Relaxed structures: InAs0.0625Sb0.9375/In0.5625Ga0.4375Sb on In0.5625Ga0.4375Sb(110)

Each layer is strained to the substrate's lattice, and an alloy is one quasirandom cell.

Bulk InAs0.0625Sb0.9375, strained in its (110) plane (InAs0.0625Sb0.9375), relaxed in r2SCAN+rVV10:
{"group": "Pmm2", "cell": {"a": 8.972, "b": 9.362, "c": 12.688}, "sites": [["As", "1b", 0, 0.5, 0.8766], ["In", "2e", 0.2486, 0, 0.2458], ["In", "2e", 0.249, 0, 0.7481], ["In", "2f", 0.2393, 0.5, 0.7546], ["In", "2f", 0.2502, 0.5, 0.2479], ["In", "2g", 0, 0.2499, 0.4982], ["In", "2g", 0, 0.2607, 0.9916], ["In", "2h", 0.5, 0.2505, 0.9979], ["In", "2h", 0.5, 0.2512, 0.5002], ["Sb", "1a", 0, 0, 0.3767], ["Sb", "1a", 0, 0, 0.8782], ["Sb", "1b", 0, 0.5, 0.377], ["Sb", "1c", 0.5, 0, 0.3767], ["Sb", "1c", 0.5, 0, 0.8768], ["Sb", "1d", 0.5, 0.5, 0.3773], ["Sb", "1d", 0.5, 0.5, 0.8762], ["Sb", "4i", 0.2476, 0.2517, 0.1247], ["Sb", "4i", 0.2482, 0.252, 0.6292]]}

A superlattice of the two layers (2 As, 14 Ga, 50 In and 62 Sb atoms), relaxed in r2SCAN:
128
Lattice="8.9718 0 0 0 12.688 0 0 0 36.6587" pbc="T T T"
In 4.502 0.033 1.149
Sb 6.741 4.625 1.076
Sb 2.231 4.659 1.09
In 4.503 6.293 1.135
In 8.955 6.332 1.118
Sb 6.741 11.064 1.087
Sb 2.222 11.135 1.209
In 8.949 0.123 1.257
In 6.733 9.519 3.438
As 8.966 1.545 3.511
Sb 4.491 1.558 3.492
In 2.144 3.099 3.45
In 6.827 3.101 3.46
Sb -0.001 7.859 3.472
Sb 4.489 7.869 3.46
In 2.241 9.514 3.491
In -0.001 0.074 5.732
Sb 2.228 4.683 5.782
Sb 6.746 4.688 5.789
In 0.001 6.347 5.825
In 4.486 6.324 5.805
Sb 2.223 11.072 5.818
Sb 6.75 11.068 5.779
In 4.488 12.683 5.814
In 2.235 3.171 8.143
In 6.741 9.541 8.146
Sb 0 1.521 8.161
Sb 4.489 1.539 8.153
In 6.739 3.174 8.151
Sb 0.001 7.883 8.163
Sb 4.487 7.878 8.169
In 2.234 9.54 8.173
In 4.489 0.004 10.497
Sb 2.23 4.679 10.506
Sb 6.745 4.674 10.523
In 0 6.339 10.497
In 4.489 6.317 10.53
Sb 2.226 11.083 10.521
Sb 6.748 11.078 10.503
In 8.971 0.078 10.595
As 0.001 1.538 12.827
Sb 4.487 1.538 12.838
In 2.151 3.084 12.825
Sb 0.001 7.888 12.828
In 2.251 9.519 12.844
In 6.724 9.521 12.833
In 6.823 3.086 12.853
Sb 4.488 7.871 12.873
In 0.004 0.083 15.063
Sb 2.226 4.679 15.142
Sb 6.749 4.683 15.178
In 0.003 6.344 15.162
In 4.486 6.307 15.212
Sb 2.224 11.062 15.181
Sb 6.75 11.072 15.167
In 4.484 12.679 15.172
Sb 4.49 1.563 17.497
Sb 8.971 1.574 17.466
In 2.252 3.21 17.527
Sb 0 7.863 17.509
In 2.259 9.497 17.529
In 6.719 9.491 17.499
In 6.724 3.216 17.571
Sb 4.494 7.794 17.631
In 4.506 0.043 19.84
In 8.944 0.038 19.815
Sb 2.342 4.807 19.841
Sb 2.248 11.105 19.825
Sb 6.718 11.052 19.828
Ga 4.506 6.326 19.877
In 8.951 6.325 19.856
Sb 6.628 4.733 19.958
Sb 8.865 1.724 22.074
Sb 4.488 7.749 22.145
Sb 0.007 7.959 22.126
In 2.315 9.523 22.13
Sb 4.579 1.574 22.201
In 2.29 3.21 22.159
Ga 6.663 3.209 22.16
In 6.667 9.514 22.172
Sb 2.345 11.252 24.347
Ga 4.52 0.081 24.403
In 8.934 0.085 24.367
Sb 6.642 4.703 24.377
Ga 4.521 6.308 24.404
In 8.939 6.324 24.383
Sb 2.331 4.808 24.476
Sb 6.622 11.14 24.481
Sb 4.487 1.691 26.525
Sb 0.003 1.816 26.591
Ga 2.292 3.229 26.596
Ga 6.684 3.217 26.593
Sb 4.58 7.856 26.598
Sb 8.866 8.044 26.582
In 2.29 9.527 26.569
Ga 6.668 9.517 26.592
In 4.515 0.069 28.821
In 8.925 0.083 28.813
Sb 6.629 4.682 28.84
Sb 2.34 4.781 28.751
Ga 4.519 6.304 28.795
In 8.938 6.323 28.806
Sb 6.71 11.039 28.755
Sb 2.242 11.151 28.846
Sb 8.862 1.725 31.101
In 2.286 3.226 31.114
Ga 6.669 3.218 31.095
Sb 4.491 7.733 31.063
Sb 0.009 7.927 31.106
In 2.311 9.512 31.111
In 6.675 9.503 31.115
Sb 4.584 1.589 31.183
Sb 6.641 4.704 33.317
Ga 4.524 6.319 33.336
Sb 2.35 11.256 33.317
Ga 4.527 0.083 33.377
In 8.938 0.071 33.375
In 8.94 6.321 33.382
Sb 6.629 11.137 33.425
Sb 2.336 4.808 33.451
Sb 4.488 1.669 35.511
Ga 2.279 3.192 35.549
Ga 6.7 3.182 35.509
Sb 4.583 7.927 35.479
In 2.279 9.561 35.549
Sb 0.004 1.773 35.61
Sb 8.874 8.061 35.567
Ga 6.691 9.556 35.561
